Relaxed structures: Fm-3m PbSe(100) on Pm-3m SrTiO3(100)

4 cells of PbSe(100) on 5 of SrTiO3(100), with [01-1] along [012]; the film is strained by +0.4% and +0.4% in the plane and +0.1% along its normal. The learned potential PET-MAD placed the film on the substrate, for up to three pairs of terminations. DFT then relaxed up to 6 Å on each side of the interface, with the rest of the substrate held and the rest of the film rigid, and the same atoms of each slab alone.

The interface (75 O, 32 Pb, 32 Se, 25 Sr and 25 Ti atoms), relaxed in r2SCAN+rVV10:
189
Lattice="3.902 7.804 0 -7.804 3.902 0 0 0 56" pbc="T T F"
O -1.954 1.948 7.091
O -5.856 5.85 7.091
O -1.954 5.85 7.091
O 1.948 5.85 7.091
O -1.954 9.752 7.091
Sr -7.8 3.904 7.3
Sr -3.898 3.904 7.3
Sr 0.004 3.904 7.3
Sr -3.898 7.806 7.3
Sr 0.004 7.806 7.3
O -0.001 1.949 9.038
Ti -1.95 1.952 8.992
O -5.854 3.9 9.037
O -1.952 3.9 9.037
O 1.95 3.9 9.037
Ti -5.852 5.854 8.992
O -3.903 5.851 9.038
Ti -1.95 5.854 8.992
O -0.001 5.851 9.038
Ti 1.952 5.854 8.992
O -1.952 7.802 9.037
O 1.95 7.802 9.037
O -3.903 9.753 9.038
Ti -1.95 9.756 8.992
O -0.001 9.753 9.038
O -1.952 1.949 11.003
Sr -7.802 3.903 11.045
Sr -3.9 3.903 11.045
Sr 0.002 3.903 11.045
O -5.854 5.851 11.003
O -1.952 5.851 11.003
O 1.95 5.851 11.003
Sr -3.9 7.805 11.045
Sr 0.002 7.805 11.045
O -1.952 9.753 11.003
O -3.902 1.951 12.938
Ti -1.951 1.951 12.938
O 0 1.951 12.938
O -5.853 3.902 12.938
O -1.951 3.902 12.938
O 1.951 3.902 12.938
Ti -5.853 5.853 12.938
O -3.902 5.853 12.938
Ti -1.951 5.853 12.938
O 0 5.853 12.938
Ti 1.951 5.853 12.938
O -1.951 7.804 12.938
O 1.951 7.804 12.938
O -3.902 9.755 12.938
Ti -1.951 9.755 12.938
Sr 0 0 14.889
O -1.951 1.951 14.889
Sr -3.902 3.902 14.889
Sr 0 3.902 14.889
O -5.853 5.853 14.889
O -1.951 5.853 14.889
O 1.951 5.853 14.889
Sr -3.902 7.804 14.889
Sr 0 7.804 14.889
O -1.951 9.755 14.889
O -3.902 1.951 16.84
Ti -1.951 1.951 16.84
O 0 1.951 16.84
O -5.853 3.902 16.84
O -1.951 3.902 16.84
O 1.951 3.902 16.84
Ti -5.853 5.853 16.84
O -3.902 5.853 16.84
Ti -1.951 5.853 16.84
O 0 5.853 16.84
Ti 1.951 5.853 16.84
O -1.951 7.804 16.84
O 1.951 7.804 16.84
O -3.902 9.755 16.84
Ti -1.951 9.755 16.84
Sr 0 0 18.791
O -1.951 1.951 18.791
Sr -3.902 3.902 18.791
Sr 0 3.902 18.791
O -5.853 5.853 18.791
O -1.951 5.853 18.791
O 1.951 5.853 18.791
Sr -3.902 7.804 18.791
Sr 0 7.804 18.791
O -1.951 9.755 18.791
O -3.89 1.962 20.749
O 0.007 1.953 20.699
O -1.934 3.921 20.728
Ti -5.881 5.839 20.704
Ti -1.98 5.832 20.71
Ti 1.92 5.821 20.709
O -3.891 5.864 20.746
O 0.017 5.864 20.745
O -5.834 7.813 20.67
O -1.94 7.807 20.722
Ti -1.974 9.735 20.746
O -3.884 9.775 20.721
Ti -1.967 1.927 20.751
O -5.833 3.912 20.774
O 1.958 7.813 20.777
O -5.915 5.968 22.643
O -1.907 2.038 22.712
O 2.03 5.767 22.666
O -1.926 5.877 22.696
Sr -3.909 7.815 22.743
O -1.948 9.689 22.725
Sr -3.913 11.675 22.749
Sr -3.892 3.833 22.78
Sr -0.067 3.867 22.785
Sr -0.043 7.821 22.771
O -5.813 3.954 24.448
Ti -5.875 5.827 24.461
Ti -2.032 5.835 24.529
Ti 1.851 5.767 24.491
O -3.897 5.892 24.455
O 0.032 5.895 24.498
O 1.978 7.785 24.451
Ti -1.979 1.8 24.635
O -3.823 1.965 24.639
O 0.043 1.978 24.642
O -5.822 7.828 24.646
O -3.858 9.777 24.686
Ti -2.017 9.77 24.651
O -1.959 3.998 24.787
O -1.871 7.84 24.794
Pb -0.843 7.764 27.331
Se -1.788 1.115 27.407
Pb -2.772 3.881 27.404
Se -1.85 10.5 27.374
Pb 0.915 2.054 27.495
Pb -4.556 9.575 27.472
Se 0.071 4.772 27.573
Se -3.67 6.839 27.557
Pb 0.129 4.854 30.443
Se -6.685 5.784 30.38
Pb -3.723 6.776 30.436
Se -0.808 7.764 30.427
Se -4.723 9.73 30.4
Pb -1.827 0.959 30.464
Pb -5.694 2.849 30.467
Se -2.8 3.853 30.457
Se -1.798 0.931 33.549
Se -5.7 2.882 33.549
Pb -2.773 3.858 33.549
Se 0.153 4.833 33.549
Pb -6.676 5.809 33.549
Se -3.749 6.784 33.549
Pb -0.822 7.76 33.549
Pb -4.725 9.711 33.549
Pb -1.798 0.931 36.625
Pb -5.7 2.882 36.625
Se -2.773 3.858 36.625
Pb 0.153 4.833 36.625
Se -6.676 5.809 36.625
Pb -3.749 6.784 36.625
Se -0.822 7.76 36.625
Se -4.725 9.711 36.625
Se -1.798 0.931 39.702
Se -5.7 2.882 39.702
Pb -2.773 3.858 39.702
Se 0.153 4.833 39.702
Pb -6.676 5.809 39.702
Se -3.749 6.784 39.702
Pb -0.822 7.76 39.702
Pb -4.725 9.711 39.702
Pb -1.798 0.931 42.778
Pb -5.7 2.882 42.778
Se -2.773 3.858 42.778
Pb 0.153 4.833 42.778
Se -6.676 5.809 42.778
Pb -3.749 6.784 42.778
Se -0.822 7.76 42.778
Se -4.725 9.711 42.778
Se -1.793 0.918 45.974
Se -5.695 2.869 45.974
Pb -2.772 3.853 45.992
Se 0.158 4.82 45.974
Pb -6.674 5.804 45.992
Se -3.744 6.771 45.974
Pb -0.821 7.755 45.992
Pb -4.723 9.706 45.992
Pb -1.818 0.95 48.848
Pb -5.72 2.901 48.848
Pb 0.133 4.851 48.848
Pb -3.769 6.803 48.848
Se -2.772 3.843 48.882
Se -6.674 5.794 48.882
Se -0.821 7.745 48.882
Se -4.723 9.696 48.882

The strained slab of Fm-3m PbSe(100) alone (32 Pb and 32 Se atoms), relaxed in r2SCAN+rVV10:
64
Lattice="3.902 7.804 0 -7.804 3.902 0 0 0 34.56" pbc="T T F"
Se -1.74 0.934 6.581
Pb -2.721 3.894 6.622
Se 0.131 4.806 6.58
Pb -6.718 5.821 6.621
Se -3.692 6.787 6.581
Pb -0.864 7.773 6.622
Pb -4.671 9.749 6.621
Se -1.821 10.659 6.581
Pb -1.78 0.935 9.485
Pb -5.693 2.882 9.484
Se -2.755 3.851 9.499
Pb 0.16 4.834 9.485
Se -6.663 5.8 9.497
Pb -3.73 6.788 9.486
Se -0.811 7.752 9.498
Se -4.705 9.704 9.498
Se -1.784 0.935 12.665
Se -5.686 2.886 12.665
Pb -2.759 3.861 12.665
Se 0.167 4.837 12.665
Pb -6.661 5.812 12.665
Se -3.735 6.788 12.665
Pb -0.808 7.763 12.665
Pb -4.71 9.714 12.665
Pb -1.784 0.935 15.742
Pb -5.686 2.886 15.742
Se -2.759 3.861 15.742
Pb 0.167 4.837 15.742
Se -6.661 5.812 15.742
Pb -3.735 6.788 15.742
Se -0.808 7.763 15.742
Se -4.71 9.714 15.742
Se -1.784 0.935 18.818
Se -5.686 2.886 18.818
Pb -2.759 3.861 18.818
Se 0.167 4.837 18.818
Pb -6.661 5.812 18.818
Se -3.735 6.788 18.818
Pb -0.808 7.763 18.818
Pb -4.71 9.714 18.818
Pb -1.784 0.935 21.895
Pb -5.686 2.886 21.895
Se -2.759 3.861 21.895
Pb 0.167 4.837 21.895
Se -6.661 5.812 21.895
Pb -3.735 6.788 21.895
Se -0.808 7.763 21.895
Se -4.71 9.714 21.895
Se -1.779 0.922 25.09
Se -5.681 2.873 25.09
Pb -2.758 3.856 25.108
Se 0.172 4.824 25.09
Pb -6.66 5.807 25.108
Se -3.73 6.775 25.09
Pb -0.807 7.758 25.108
Pb -4.709 9.709 25.108
Pb -1.804 0.953 27.964
Pb -5.706 2.904 27.964
Se -2.757 3.846 27.999
Pb 0.147 4.855 27.964
Se -6.659 5.797 27.999
Pb -3.755 6.806 27.964
Se -0.806 7.748 27.999
Se -4.708 9.699 27.999

The interface (75 O, 32 Pb, 32 Se, 25 Sr and 25 Ti atoms), relaxed in r2SCAN+rVV10:
189
Lattice="3.902 7.804 0 -7.804 3.902 0 0 0 56" pbc="T T F"
O -3.856 1.98 7.018
O 0.046 1.979 7.018
O -5.815 3.937 7.012
O -1.913 3.937 7.012
O -3.856 5.881 7.018
O 0.046 5.881 7.018
O -5.815 7.839 7.012
O -1.913 7.839 7.012
O 1.989 7.839 7.012
O -3.856 9.783 7.018
Ti -2.012 1.904 7.106
Ti -5.914 5.806 7.106
Ti -2.012 5.806 7.106
Ti 1.89 5.806 7.106
Ti -2.012 9.708 7.106
Sr -3.937 3.886 8.846
Sr -0.035 3.886 8.846
Sr -3.937 7.787 8.846
Sr -0.035 7.787 8.846
Sr 3.867 7.787 8.846
O -1.932 1.957 8.946
O -5.834 5.859 8.946
O -1.932 5.859 8.946
O 1.97 5.859 8.946
O -1.932 9.761 8.946
Ti -1.994 1.948 10.914
O -3.88 1.952 10.897
O 0.022 1.952 10.897
O -5.825 3.902 10.897
O -1.923 3.902 10.897
Ti -5.896 5.85 10.914
Ti -1.994 5.85 10.914
Ti 1.908 5.85 10.914
O -3.88 5.854 10.897
O 0.022 5.854 10.897
O -5.825 7.804 10.897
O -1.923 7.804 10.897
O 1.979 7.804 10.897
O -3.88 9.756 10.897
Ti -1.994 9.752 10.914
Sr 0 0 12.836
O -1.951 1.951 12.836
Sr -3.902 3.902 12.836
Sr 0 3.902 12.836
O -5.853 5.853 12.836
O -1.951 5.853 12.836
O 1.951 5.853 12.836
Sr -3.902 7.804 12.836
Sr 0 7.804 12.836
O -1.951 9.755 12.836
O -3.902 1.951 14.787
Ti -1.951 1.951 14.787
O 0 1.951 14.787
O -5.853 3.902 14.787
O -1.951 3.902 14.787
O 1.951 3.902 14.787
Ti -5.853 5.853 14.787
O -3.902 5.853 14.787
Ti -1.951 5.853 14.787
O 0 5.853 14.787
Ti 1.951 5.853 14.787
O -1.951 7.804 14.787
O 1.951 7.804 14.787
O -3.902 9.755 14.787
Ti -1.951 9.755 14.787
Sr 0 0 16.738
O -1.951 1.951 16.738
Sr -3.902 3.902 16.738
Sr 0 3.902 16.738
O -5.853 5.853 16.738
O -1.951 5.853 16.738
O 1.951 5.853 16.738
Sr -3.902 7.804 16.738
Sr 0 7.804 16.738
O -1.951 9.755 16.738
O -3.902 1.951 18.689
Ti -1.951 1.951 18.689
O 0 1.951 18.689
O -5.853 3.902 18.689
O -1.951 3.902 18.689
O 1.951 3.902 18.689
Ti -5.853 5.853 18.689
O -3.902 5.853 18.689
Ti -1.951 5.853 18.689
O 0 5.853 18.689
Ti 1.951 5.853 18.689
O -1.951 7.804 18.689
O 1.951 7.804 18.689
O -3.902 9.755 18.689
Ti -1.951 9.755 18.689
O -1.922 1.951 20.615
Sr -3.876 3.869 20.596
Sr -0.03 3.939 20.599
O 1.952 5.825 20.621
O -1.976 5.851 20.622
Sr -3.867 7.833 20.599
Sr -0.003 7.805 20.601
Sr 3.866 7.778 20.597
O -1.952 9.781 20.617
O -5.85 5.852 20.687
O -1.951 3.902 22.524
Ti -5.858 5.861 22.549
O -3.896 9.752 22.526
O -0.014 9.759 22.549
Ti -1.965 1.974 22.641
O 0.017 5.847 22.581
Ti 1.968 5.863 22.65
O -1.954 7.784 22.567
O 1.958 7.816 22.562
Ti -1.972 9.752 22.648
O 0.023 1.965 22.671
O -5.866 3.928 22.685
O -3.928 5.842 22.685
Ti -1.952 5.838 22.654
O -5.841 7.781 22.676
Sr 0.002 7.804 24.311
Sr -0.044 0.041 24.391
Sr -3.937 3.858 24.396
Sr 0.011 3.941 24.396
Sr -3.863 7.794 24.402
O -2.036 2.011 24.497
O -1.884 5.776 24.517
O 2.045 5.928 24.511
O -1.989 9.668 24.503
O -5.877 5.873 24.856
Pb -5.915 5.925 27.136
Se -1.031 1.028 27.534
Se -4.913 3.07 27.543
Se 0.863 4.994 27.548
Pb -2.051 4.125 27.625
Se -3.006 6.958 27.559
Pb -4.091 9.889 27.628
Pb -0.098 7.976 27.756
Pb -0.984 1.116 30.48
Pb -4.975 3.128 30.492
Se -2.032 4.027 30.474
Pb 0.895 4.929 30.496
Pb -3.085 6.952 30.512
Se -0.078 7.931 30.532
Se -3.988 9.873 30.475
Se -5.931 5.977 30.613
Se -1.056 1.098 33.642
Se -4.958 3.049 33.642
Pb -2.031 4.024 33.642
Se 0.895 5 33.642
Pb -5.933 5.975 33.642
Se -3.007 6.951 33.642
Pb -0.081 7.926 33.642
Pb -3.982 9.877 33.642
Pb -1.056 1.098 36.719
Pb -4.958 3.049 36.719
Se -2.031 4.024 36.719
Pb 0.895 5 36.719
Se -5.933 5.975 36.719
Pb -3.007 6.951 36.719
Se -0.081 7.926 36.719
Se -3.982 9.877 36.719
Se -1.056 1.098 39.795
Se -4.958 3.049 39.795
Pb -2.031 4.024 39.795
Se 0.895 5 39.795
Pb -5.933 5.975 39.795
Se -3.007 6.951 39.795
Pb -0.081 7.926 39.795
Pb -3.982 9.877 39.795
Pb -1.056 1.098 42.872
Pb -4.958 3.049 42.872
Se -2.031 4.024 42.872
Pb 0.895 5 42.872
Se -5.933 5.975 42.872
Pb -3.007 6.951 42.872
Se -0.081 7.926 42.872
Se -3.982 9.877 42.872
Se -1.051 1.085 46.067
Se -4.953 3.036 46.067
Pb -2.03 4.019 46.085
Se 0.9 4.987 46.067
Pb -5.932 5.97 46.085
Se -3.002 6.938 46.067
Pb -0.079 7.921 46.085
Pb -3.981 9.872 46.085
Pb -1.076 1.116 48.941
Pb -4.978 3.067 48.941
Pb 0.875 5.018 48.941
Pb -3.027 6.969 48.941
Se -2.03 4.009 48.975
Se -5.931 5.96 48.975
Se -0.079 7.911 48.975
Se -3.981 9.862 48.975
